Relaxed structures from a DFT study of O2 adsorbed on bare InP(110)

They can include metastable forms and reference structures, such as a clean host or a free molecule. Learned potentials proposed many of the starting structures, and made any amorphous part.

A slab (In30O2P30), relaxed in r2SCAN+rVV10 with the first 24 atoms held:
62
Lattice="12.4857 0 0 0 11.7716 0 0 0 26" pbc="T T F"
P 2.082 1.655 5
P 6.243 1.657 5.001
P 10.404 1.655 5
P 2.081 7.543 5.002
P 6.243 7.545 5.001
P 10.405 7.543 5.002
In 0 0.414 5.651
In 4.163 0.413 5.651
In 8.323 0.413 5.651
In 0 6.3 5.651
In 4.162 6.301 5.651
In 8.323 6.301 5.651
In 2.083 2.927 7.23
In 6.243 2.928 7.231
In 10.403 2.927 7.23
In 2.08 8.813 7.234
In 6.243 8.815 7.232
In 10.406 8.813 7.234
P 0 4.403 7.308
P 4.162 4.407 7.311
P 8.323 4.407 7.311
P 0 10.293 7.313
P 4.161 10.292 7.313
P 8.325 10.292 7.313
P 2.08 7.353 9.343
In 4.196 0.029 9.381
In 12.453 0.03 9.381
P 2.082 1.48 9.37
P 6.268 1.517 9.395
P 10.38 1.517 9.395
In 4.19 5.885 9.41
In 8.324 5.885 9.402
In 12.458 5.882 9.408
P 6.249 7.393 9.388
P 10.4 7.392 9.389
In 8.324 11.747 9.418
In 2.08 9.033 11.243
In 2.081 2.909 11.505
P 0.014 4.399 11.471
P 4.147 4.399 11.47
P 8.325 4.427 11.499
P 8.325 10.237 11.495
P 4.214 10.329 11.482
P 12.433 10.329 11.482
In 6.245 2.944 11.551
In 10.404 2.943 11.551
In 6.23 8.742 11.582
In 10.42 8.74 11.584
O 2.08 7.473 12.705
In 8.325 0.392 13.119
In -0.001 0.453 13.148
In 4.162 0.453 13.148
In 8.328 6.32 13.192
In 0.1 6.031 13.422
In 4.061 6.032 13.422
P 2.081 1.693 13.776
P 6.261 1.664 13.78
P 10.387 1.664 13.781
P 6.159 7.483 13.798
P 10.492 7.488 13.804
O 2.078 7.942 14.178
P 2.079 6.496 15.031
